Relaxed structures from a DFT study of NiCp adsorbed on Al/Ni-terminated NiAl(110)

They can include metastable forms and reference structures, such as a clean host or a free molecule. Learned potentials proposed many of the starting structures, and made any amorphous part.

A slab (Al32C5H5Ni33), relaxed in rev-vdW-DF2 with the first 32 atoms held:
75
Lattice="9.9787 0 0 -3.3262 9.408 0 0 0 22.5" pbc="T T F"
Ni 0 0 6
Al 2.495 0 6
Ni 4.989 0 6
Al 7.484 0 6
Al -0.832 2.352 6
Ni 1.663 2.352 6
Al 4.158 2.352 6
Ni 6.652 2.352 6
Ni -1.663 4.704 6
Al 0.832 4.704 6
Ni 3.326 4.704 6
Al 5.821 4.704 6
Al -2.495 7.056 6
Ni 0 7.056 6
Al 2.495 7.056 6
Ni 4.989 7.056 6
Al 0.832 1.176 8.037
Ni 3.326 1.176 8.037
Al 5.821 1.176 8.037
Ni 8.316 1.176 8.037
Ni 0 3.528 8.037
Al 2.495 3.528 8.037
Ni 4.989 3.528 8.037
Al 7.484 3.528 8.037
Al -0.832 5.88 8.037
Ni 1.663 5.88 8.037
Al 4.158 5.88 8.037
Ni 6.653 5.88 8.037
Ni -1.663 8.232 8.037
Al 0.832 8.232 8.037
Ni 3.326 8.232 8.037
Al 5.821 8.232 8.037
Ni 4.985 0.023 10.02
Al 7.484 0 10.034
Ni 6.629 2.348 10.02
Al 9.131 2.329 10.021
Al 2.511 7.078 10.021
Ni 5.013 7.06 10.021
Ni 6.657 9.384 10.021
Al 2.495 0 10.059
Ni 1.663 2.361 10.052
Al 4.141 2.364 10.051
Ni -1.654 4.707 10.052
Al 0.832 4.704 10.144
Ni 3.317 4.701 10.052
Al 5.821 4.704 10.059
Al -2.478 7.044 10.051
Ni 0.001 7.046 10.052
Ni 8.286 1.134 11.965
Ni 3.315 1.211 11.979
Ni -0.137 3.337 12.006
Ni 4.952 3.527 11.979
Ni 6.691 5.882 11.98
Ni 1.798 6.072 12.007
Ni -1.652 8.195 11.98
Ni 3.356 8.273 11.965
Al 0.83 1.123 12.149
Al 7.434 3.51 12.148
Al 4.208 5.899 12.149
Al 0.832 8.285 12.148
Al 5.807 1.186 12.171
Al 2.434 3.571 12.237
Al -0.767 5.835 12.241
Al 5.835 8.222 12.171
Ni 0.839 4.697 13.718
H -1.027 3.326 15.427
C -0.158 3.979 15.434
C -0.177 5.411 15.431
C 1.179 5.869 15.439
H -1.066 6.038 15.449
H 1.505 6.906 15.437
H 1.556 2.525 15.472
C 1.206 3.554 15.453
C 2.033 4.724 15.456
H 3.12 4.736 15.478

A slab (Al32C5H5Ni33), relaxed in rev-vdW-DF2 with the first 32 atoms held:
75
Lattice="9.9787 0 0 -3.3262 9.408 0 0 0 22.5" pbc="T T F"
Ni 0 0 6
Al 2.495 0 6
Ni 4.989 0 6
Al 7.484 0 6
Al -0.832 2.352 6
Ni 1.663 2.352 6
Al 4.158 2.352 6
Ni 6.652 2.352 6
Ni -1.663 4.704 6
Al 0.832 4.704 6
Ni 3.326 4.704 6
Al 5.821 4.704 6
Al -2.495 7.056 6
Ni 0 7.056 6
Al 2.495 7.056 6
Ni 4.989 7.056 6
Al 0.832 1.176 8.037
Ni 3.326 1.176 8.037
Al 5.821 1.176 8.037
Ni 8.316 1.176 8.037
Ni 0 3.528 8.037
Al 2.495 3.528 8.037
Ni 4.989 3.528 8.037
Al 7.484 3.528 8.037
Al -0.832 5.88 8.037
Ni 1.663 5.88 8.037
Al 4.158 5.88 8.037
Ni 6.653 5.88 8.037
Ni -1.663 8.232 8.037
Al 0.832 8.232 8.037
Ni 3.326 8.232 8.037
Al 5.821 8.232 8.037
Al 4.173 2.374 10.021
Ni 6.676 2.356 10.02
Ni 3.322 4.728 10.021
Al 5.821 4.704 10.034
Ni 8.32 4.681 10.02
Al 7.468 7.034 10.021
Ni 4.966 7.052 10.021
Ni 0.009 0.003 10.052
Al 2.494 0 10.144
Al 7.484 0 10.059
Al -0.815 2.34 10.051
Ni 1.663 2.343 10.052
Al 0.832 4.704 10.059
Ni 0 7.066 10.052
Al 2.478 7.068 10.051
Ni 1.654 9.405 10.052
Ni 8.353 1.177 11.979
Ni 3.462 1.366 12.007
Ni 0.011 3.493 11.979
Ni 5.019 3.569 11.965
Ni 6.623 5.839 11.965
Ni 1.652 5.917 11.98
Ni -1.797 8.04 12.007
Ni 3.288 8.23 11.98
Al 5.871 1.194 12.148
Al 2.496 3.581 12.149
Al -0.832 5.827 12.148
Al 5.771 8.213 12.149
Al 0.893 1.133 12.238
Al 7.499 3.518 12.171
Al 4.144 5.89 12.171
Al 0.768 8.277 12.241
Ni 2.487 0.005 13.719
C 3.47 0.743 15.434
H 4.327 1.413 15.426
H -1.459 7.192 15.44
H 1.093 8.11 15.449
C -1.155 8.235 15.441
C 0.192 8.72 15.431
C 2.098 1.14 15.454
H 1.728 2.163 15.474
H -3.118 9.328 15.481
C -2.032 9.363 15.459

A slab (Al32C5H5Ni33), relaxed in rev-vdW-DF2 with the first 32 atoms held:
75
Lattice="9.9787 0 0 -3.3262 9.408 0 0 0 22.5" pbc="T T F"
Ni 0 0 6
Al 2.495 0 6
Ni 4.989 0 6
Al 7.484 0 6
Al -0.832 2.352 6
Ni 1.663 2.352 6
Al 4.158 2.352 6
Ni 6.652 2.352 6
Ni -1.663 4.704 6
Al 0.832 4.704 6
Ni 3.326 4.704 6
Al 5.821 4.704 6
Al -2.495 7.056 6
Ni 0 7.056 6
Al 2.495 7.056 6
Ni 4.989 7.056 6
Al 0.832 1.176 8.037
Ni 3.326 1.176 8.037
Al 5.821 1.176 8.037
Ni 8.316 1.176 8.037
Ni 0 3.528 8.037
Al 2.495 3.528 8.037
Ni 4.989 3.528 8.037
Al 7.484 3.528 8.037
Al -0.832 5.88 8.037
Ni 1.663 5.88 8.037
Al 4.158 5.88 8.037
Ni 6.653 5.88 8.037
Ni -1.663 8.232 8.037
Al 0.832 8.232 8.037
Ni 3.326 8.232 8.037
Al 5.821 8.232 8.037
Ni 0 -0.001 10.03
Al 2.493 0.026 10.038
Ni 4.989 0 10.015
Al 4.133 2.346 10.039
Ni 6.638 2.331 10.033
Ni -1.663 4.704 10.032
Ni 3.327 4.704 10.03
Ni 0.016 7.078 10.031
Al 2.52 7.063 10.038
Al 4.16 9.382 10.038
Ni 1.623 2.38 10.064
Al 9.134 2.354 10.08
Al 0.825 4.715 10.08
Al 5.828 4.692 10.08
Ni 5.03 7.028 10.064
Al -2.481 7.053 10.079
Ni 8.284 1.087 11.963
Ni 3.303 1.192 11.986
Ni 4.917 3.469 11.964
Ni -0.052 3.564 12.047
Ni 6.706 5.843 12.047
Ni 1.737 5.94 11.963
Ni 3.349 8.216 11.986
Ni -1.632 8.32 11.963
Al 7.399 3.408 12.133
Al -0.745 6.001 12.126
Al 5.794 1.139 12.164
Al 0.8 1.202 12.161
Al 2.46 3.549 12.162
Al 4.194 5.86 12.162
Al 5.852 8.205 12.163
Al 0.858 8.27 12.164
Ni -1.658 4.708 13.775
H 0.1 3.184 15.448
H 7.44 2.58 15.516
C 7.866 3.58 15.503
C -0.718 3.9 15.468
C 7.138 4.809 15.511
H 6.056 4.909 15.52
C -0.584 5.327 15.483
C -1.895 5.888 15.502
H 0.353 5.88 15.471
H -2.137 6.948 15.5
